Relaxed surfaces of ZrSc4Au5 (C2/m)

Miller indices refer to the conventional cell with roughly a = 15.8 Å, b = 4.8 Å, c = 5.8 Å, beta = 119.5°. A slab's termination, or an adsorbate's site, needn't be the most stable one. Unless it was free, the lattice is the bulk crystal's, which may come from another functional.

A (010) slab (25 Au, 20 Sc and 5 Zr atoms), relaxed in r2SCAN:
50
Lattice="5.8821 0 0 2.0196 13.8038 0 0 0 24.6296" pbc="T T F"
Zr 0 0 7.43
Sc 3.956 2.76 7.502
Sc 2 5.479 7.475
Sc 5.902 8.325 7.475
Sc 3.946 11.044 7.502
Au 2.941 0 7.65
Au 1.006 2.739 7.7
Au 4.948 5.482 7.723
Au 2.953 8.321 7.723
Au 6.896 11.065 7.7
Au 1.01 6.902 9.732
Au 4.993 1.236 9.8
Au 2.909 12.567 9.8
Sc 2.059 1.417 9.908
Au 2.827 4.239 9.925
Zr 3.951 6.902 9.915
Au 5.075 9.565 9.925
Sc 5.842 12.386 9.908
Sc 5.858 4.077 9.959
Sc 2.044 9.727 9.959
Zr 0 0 12.315
Au 2.941 0 12.315
Au 1.213 2.688 12.315
Sc 4.013 2.762 12.315
Sc 1.833 5.522 12.315
Au 4.706 5.522 12.315
Au 3.196 8.281 12.315
Sc 6.069 8.282 12.315
Sc 3.889 11.042 12.315
Au 6.688 11.116 12.315
Sc 2.059 1.417 14.722
Sc 5.858 4.077 14.671
Au 2.827 4.239 14.705
Zr 3.951 6.902 14.715
Au 5.075 9.565 14.705
Sc 2.044 9.727 14.671
Sc 5.842 12.386 14.722
Au 4.993 1.236 14.83
Au 2.909 12.567 14.83
Au 1.01 6.902 14.898
Au 1.006 2.739 16.93
Au 4.948 5.482 16.907
Au 2.953 8.321 16.907
Au 6.896 11.065 16.93
Au 2.941 0 16.979
Sc 3.956 2.76 17.128
Sc 3.946 11.044 17.128
Zr 0 0 17.2
Sc 2 5.479 17.155
Sc 5.902 8.325 17.155

A (30-1) slab (25 Au, 20 Sc and 5 Zr atoms), relaxed in r2SCAN:
50
Lattice="4.8148 0 0 0 16.8968 0 0 0 24.756" pbc="T T F"
Sc 0 6.828 7.446
Sc 0 0.098 7.519
Sc 0 10.179 7.516
Sc 0 13.595 7.643
Zr 0 3.448 7.728
Au 2.407 8.484 7.687
Au 2.407 1.797 7.826
Au 2.407 5.063 7.756
Au 2.407 11.895 7.767
Au 2.407 15.343 7.809
Au 0 5.335 9.833
Au 0 1.63 9.924
Sc 2.407 6.811 9.929
Au 0 8.503 9.901
Sc 2.407 10.148 9.916
Au 0 15.419 9.891
Au 0 11.737 9.95
Zr 2.407 13.588 9.991
Sc 2.407 0.113 10.062
Sc 2.407 3.486 10.097
Au 2.407 8.495 12.205
Au 2.407 11.772 12.275
Sc 0 13.537 12.327
Sc 0 0.032 12.429
Sc 0 3.428 12.353
Zr 0 6.785 12.378
Sc 0 10.142 12.403
Au 2.407 15.233 12.378
Au 2.407 1.797 12.481
Au 2.407 5.074 12.551
Sc 2.407 10.084 14.659
Sc 2.407 13.456 14.694
Au 0 1.832 14.806
Sc 2.407 3.421 14.84
Sc 2.407 6.758 14.826
Au 0 11.94 14.832
Zr 2.407 16.879 14.765
Au 0 5.066 14.855
Au 0 8.234 14.923
Au 0 15.047 14.865
Au 2.407 11.773 16.93
Au 2.407 15.123 16.947
Au 2.407 1.674 16.989
Au 2.407 8.506 17
Zr 0 10.121 17.028
Au 2.407 5.085 17.069
Sc 0 16.871 17.113
Sc 0 3.391 17.24
Sc 0 13.471 17.237
Sc 0 6.741 17.309

A (11-2) slab (25 Au, 20 Sc and 5 Zr atoms), relaxed in r2SCAN:
50
Lattice="8.3091 0 0 2.7222 9.8038 0 0 0 24.772" pbc="T T F"
Sc 6.861 3.974 7.494
Sc 9.652 7.896 7.491
Sc 4.143 0.038 7.562
Sc 1.368 2.007 7.572
Zr 4.096 5.901 7.692
Au 6.891 1.026 7.783
Au 4.11 2.969 7.796
Au 9.662 4.954 7.771
Au 6.86 6.901 7.778
Au 4.121 8.854 7.804
Au 8.164 3.078 9.819
Au 2.794 0.98 9.942
Au 5.559 4.817 9.914
Au 2.637 7.041 9.892
Au 8.296 8.82 9.869
Zr 8.322 0.112 10.021
Sc 5.493 1.965 10.019
Sc 2.673 3.929 10.011
Sc 8.28 5.928 10.005
Sc 5.519 7.868 10.013
Au 4.122 3.107 12.321
Sc 4.09 5.923 12.316
Au 6.865 6.984 12.343
Sc 4.193 0.048 12.382
Au 6.964 0.885 12.429
Zr 6.914 3.934 12.386
Sc 9.635 7.82 12.39
Au 4.121 8.836 12.386
Sc 1.43 1.946 12.456
Au 1.397 4.761 12.451
Sc 0.001 0 14.759
Sc 5.548 1.94 14.767
Sc 2.846 3.939 14.761
Sc 8.336 5.904 14.753
Au 2.725 6.889 14.83
Zr 5.507 7.757 14.751
Au 2.882 0.827 14.88
Au 8.269 3.052 14.858
Au 8.254 8.852 14.903
Au 5.665 4.791 14.953
Au 6.969 0.968 16.994
Au 4.166 2.914 17.001
Au 1.409 4.899 16.976
Au 6.937 6.842 16.989
Au 4.12 8.819 16.968
Zr 1.423 1.967 17.08
Sc 4.151 5.862 17.201
Sc 9.685 7.83 17.21
Sc 6.967 3.895 17.278
Sc 6.899 9.776 17.281

A (100) slab (10 Au, 8 Sc and 2 Zr atoms), relaxed in r2SCAN:
20
Lattice="4.8148 0 0 0 5.8821 0 0 0 27.5029" pbc="T T F"
Sc 0 3.53 7.619
Au 0 0.641 7.682
Sc 2.407 5.798 8.78
Au 2.407 3.006 9.072
Au 0 4.548 10.224
Zr 0 1.675 10.278
Au 2.407 1.242 11.714
Sc 2.407 4.138 11.726
Au 0 2.908 12.869
Sc 0 5.873 13.104
Sc 2.407 2.117 14.399
Au 2.407 5.082 14.634
Au 0 0.866 15.789
Sc 0 3.852 15.777
Zr 2.407 0.433 17.225
Au 2.407 3.442 17.279
Au 0 4.984 18.431
Sc 0 2.193 18.722
Au 2.407 1.467 19.821
Sc 2.407 4.46 19.884

A (110) slab (15 Au, 12 Sc and 3 Zr atoms), relaxed in r2SCAN:
30
Lattice="5.8821 0 0 -1.9313 7.3097 0 0 0 27.7712" pbc="T T F"
Sc 2.087 0.481 7.66
Au 5.026 0.681 7.789
Sc 0.155 3.213 8.422
Au 3.059 2.976 8.623
Zr 3.801 5.67 9.146
Au 0.788 5.785 9.438
Au 1.121 1 10.335
Sc 4.026 1.043 10.344
Au -0.984 3.746 11.103
Sc 1.906 3.583 11.154
Au 2.975 6.079 11.845
Sc 0.017 6.257 12.11
Sc -0.057 1.513 13.024
Au 2.797 1.547 12.974
Au 1.01 4.138 13.886
Zr 3.951 4.138 13.886
Sc 2.077 6.764 14.747
Au -0.777 6.729 14.798
Sc 2.002 2.02 15.661
Au 4.927 2.197 15.926
Sc 0.114 4.694 16.617
Au 3.003 4.53 16.668
Sc 3.876 7.234 17.427
Au 0.899 7.277 17.437
Au 1.232 2.492 18.333
Zr 4.1 2.606 18.625
Au -1.04 5.3 19.148
Sc 1.864 5.064 19.35
Au 4.807 0.286 19.982
Sc 1.864 0.486 20.112

A (310) slab (20 Au, 16 Sc and 4 Zr atoms), relaxed in r2SCAN with the first 16 atoms held:
40
Lattice="5.8821 0 0 -1.9313 9.9898 0 0 0 27.7155" pbc="T T F"
Au -0.921 9.537 11.538
Zr 2.02 9.537 11.538
Sc -0.012 6.82 12.179
Au 2.963 6.887 12.249
Sc 3.93 4.121 12.84
Au 0.937 4.179 12.901
Au 5.034 1.424 13.502
Sc 2.041 1.482 13.563
Au 1.076 8.706 14.153
Sc 4.052 8.773 14.223
Au -0.921 6.056 14.864
Zr 2.02 6.056 14.864
Sc -0.012 3.339 15.506
Au 2.963 3.406 15.576
Sc 3.93 0.64 16.166
Au 0.937 0.699 16.227
Sc 0.259 5.679 7.701
Au 3.182 5.51 7.789
Zr 4.212 2.961 8.17
Au 1.23 3.042 8.414
Sc 2.124 0.268 8.819
Au 5.114 0.445 9.104
Sc 3.854 7.694 9.386
Au 0.794 7.618 9.606
Au -0.72 4.742 10.23
Sc 2.16 4.985 10.278
Au 3.239 2.287 10.697
Sc 0.298 2.229 10.937
Sc 0.037 8.008 16.855
Au 3.02 8.121 17.02
Au 0.876 5.274 17.409
Sc 3.902 5.36 17.486
Au 5.135 2.645 18.142
Zr 2.121 2.579 18.261
Au 0.985 9.872 18.676
Sc 0.002 0.01 18.938
Au -0.984 7.172 19.331
Sc 1.902 7.256 19.502
Au 2.859 4.687 19.931
Sc -0.073 4.54 20.044

A (20-1) slab (30 Au, 24 Sc and 6 Zr atoms), relaxed in r2SCAN:
60
Lattice="7.5605 0 0 -3.0662 9.1283 0 0 0 31.9937" pbc="T T F"
Au 3.813 8.95 7.842
Sc -1.612 7.041 8.154
Sc -0.22 2.599 8.295
Au 2.003 0.735 8.811
Au 0.566 5.324 8.864
Sc 2.984 3.471 9.108
Sc 1.372 8.238 9.073
Au 3.53 6.215 9.192
Au 5.269 1.857 9.984
Zr 5.779 4.724 10.34
Zr 4.357 8.888 10.463
Au 0.765 3.051 10.863
Au -0.65 7.324 10.888
Sc 2.82 1.053 11.444
Sc 1.765 5.718 11.4
Au 2.004 8.59 11.923
Au 3.74 3.674 12.085
Sc 6.132 2.102 12.662
Sc 4.559 6.563 12.789
Au -0.553 4.937 12.911
Au 0.772 0.224 13.397
Sc 1.489 3.073 13.707
Sc -0.006 7.623 13.695
Au 3.785 1.322 14.089
Au 2.178 5.774 14.484
Sc 2.874 8.604 14.813
Sc 4.443 4.01 14.885
Au -0.627 2.074 15.478
Au -2.293 7.111 15.479
Zr -0.267 4.993 15.873
Zr 1.739 0.58 16.12
Au 2.099 3.5 16.515
Au 0.698 7.591 16.515
Sc 4.589 1.564 17.108
Sc 3.092 6.098 17.18
Au 3.788 8.928 17.509
Au 5.248 4.251 17.904
Sc -0.017 2.501 18.287
Sc -1.588 7.079 18.299
Au 0.7 5.35 18.596
Au 2.025 0.637 19.082
Sc 1.407 8.139 19.204
Sc 2.9 3.471 19.331
Au 5.292 1.899 19.908
Au 3.962 6.112 20.071
Sc -1.348 4.521 20.55
Sc 4.202 8.984 20.594
Au 0.707 2.522 21.131
Au -0.945 7.378 21.106
Zr 1.61 5.814 21.531
Zr 3.253 0.849 21.654
Au 3.763 3.717 22.01
Au 2.436 8.487 22.802
Sc 6.048 2.102 22.886
Sc 4.594 6.464 22.921
Au 0.906 0.25 23.13
Au -0.531 4.838 23.182
Sc 1.692 2.975 23.698
Sc 0.017 7.661 23.84
Au 2.154 5.752 24.152

A (40-1) slab (30 Au, 24 Sc and 6 Zr atoms), relaxed in r2SCAN:
60
Lattice="4.8148 0 0 0 20.8504 0 0 0 26.6826" pbc="T T F"
Au 0 18.454 7.887
Sc 2.407 17.01 7.974
Sc 0 6.648 8.221
Au 0 15.371 8.446
Au 2.407 5.15 8.45
Sc 2.407 13.646 8.526
Sc 0 3.319 8.594
Au 2.407 1.604 9.19
Zr 0 0.031 9.322
Au 0 11.983 9.254
Zr 2.407 10.359 9.372
Au 0 8.864 9.883
Au 2.407 19.206 9.912
Sc 2.407 7.17 10.34
Au 2.407 15.704 10.439
Sc 0 17.47 10.369
Au 0 5.272 10.703
Sc 2.407 3.792 10.887
Sc 0 14.197 10.977
Au 2.407 12.559 11.154
Au 0 2.233 11.406
Sc 2.407 0.531 11.809
Sc 0 11.026 11.914
Au 0 19.883 11.926
Au 2.407 9.57 12.108
Sc 0 7.65 12.539
Sc 2.407 18.151 12.581
Au 2.407 5.938 12.891
Zr 2.407 14.877 13.235
Au 0 16.478 13.176
Zr 0 4.365 13.448
Au 2.407 2.765 13.507
Au 0 13.305 13.792
Sc 0 1.091 14.101
Sc 2.407 11.592 14.143
Au 0 9.672 14.575
Sc 2.407 8.216 14.769
Au 2.407 20.21 14.757
Sc 0 18.712 14.873
Au 2.407 17.009 15.277
Au 0 6.684 15.528
Sc 2.407 5.045 15.706
Sc 0 15.45 15.796
Au 2.407 13.97 15.98
Au 0 3.538 16.244
Sc 2.407 1.772 16.314
Sc 0 12.072 16.343
Au 0 0.036 16.771
Au 2.407 10.379 16.799
Zr 0 8.883 17.31
Au 2.407 7.26 17.429
Zr 2.407 19.211 17.36
Au 0 17.639 17.492
Sc 2.407 15.924 18.088
Au 2.407 3.871 18.237
Sc 0 5.596 18.157
Au 0 14.092 18.232
Sc 2.407 12.594 18.461
Sc 0 2.233 18.709
Au 2.407 0.788 18.796

A (530) slab (40 Au, 32 Sc and 8 Zr atoms), relaxed in r2SCAN with the first 40 atoms held:
80
Lattice="5.8821 0 0 0.0884 23.9502 0 0 0 24.7766" pbc="T T F"
Sc 3.972 0.001 10.327
Au 1.01 4.757 10.307
Zr 3.951 4.757 10.307
Sc 3.93 9.513 10.287
Au 0.937 9.585 10.329
Au 1.076 14.282 10.275
Sc 4.052 14.366 10.324
Sc 3.939 19.098 10.29
Au 1.032 19.182 10.339
Au 1.171 23.879 10.285
Sc 1.919 2.325 11.678
Au 4.894 2.409 11.727
Au 5.034 7.105 11.672
Sc 2.041 7.178 11.715
Zr 2.02 11.934 11.695
Au 4.961 11.934 11.695
Sc 1.999 16.689 11.675
Au 4.888 16.762 11.717
Sc 2.12 21.543 11.711
Au 5.027 21.459 11.663
Au 3.007 4.685 13.05
Sc 0.101 4.769 13.099
Sc 5.87 9.502 13.065
Au 2.963 9.586 13.114
Au 3.102 14.282 13.06
Sc 0.109 14.355 13.102
Zr 0.088 19.111 13.082
Au 3.029 19.111 13.082
Au 2.957 23.939 13.104
Sc 5.95 23.866 13.062
Sc 3.93 7.093 14.45
Au 1.076 11.862 14.438
Au 1.171 21.459 14.447
Au 1.01 2.337 14.47
Zr 3.951 2.337 14.47
Au 0.937 7.166 14.492
Sc 4.052 11.946 14.486
Sc 3.939 16.678 14.453
Au 1.032 16.762 14.502
Sc 4.06 21.532 14.49
Sc 2.053 4.719 7.628
Sc 2.003 9.509 7.619
Sc 2.026 19.181 7.587
Sc 2.097 23.891 7.603
Au 4.979 4.756 7.747
Au 4.909 9.501 7.736
Zr 2.145 14.336 7.705
Au 5.04 14.396 7.744
Au 4.947 19.151 7.763
Au 4.989 23.913 7.753
Sc 5.793 2.346 8.848
Sc 5.72 11.928 8.782
Au 2.812 16.812 8.824
Au 2.731 2.321 8.896
Au 2.767 7.132 8.909
Sc 5.83 7.149 8.86
Au 2.647 11.865 8.883
Sc 5.879 16.771 8.875
Au 2.815 21.519 8.898
Zr 5.848 21.53 8.867
Sc 2.109 4.748 15.929
Au 5.171 4.773 15.88
Zr 2.142 9.514 15.91
Au 5.176 9.525 15.879
Sc 2.111 14.273 15.901
Au 5.343 19.179 15.894
Sc 2.16 23.895 15.916
Au 5.223 23.912 15.868
Au 5.178 14.233 15.953
Sc 2.27 19.116 15.995
Au 2.922 2.338 17.03
Au 3.001 7.131 17.023
Au 3.043 11.894 17.014
Au 2.95 16.648 17.032
Au 3.081 21.543 17.04
Sc 5.849 2.375 17.149
Zr 5.846 16.708 17.072
Sc 5.893 7.153 17.174
Sc 0.082 11.863 17.189
Sc 0.105 21.536 17.157
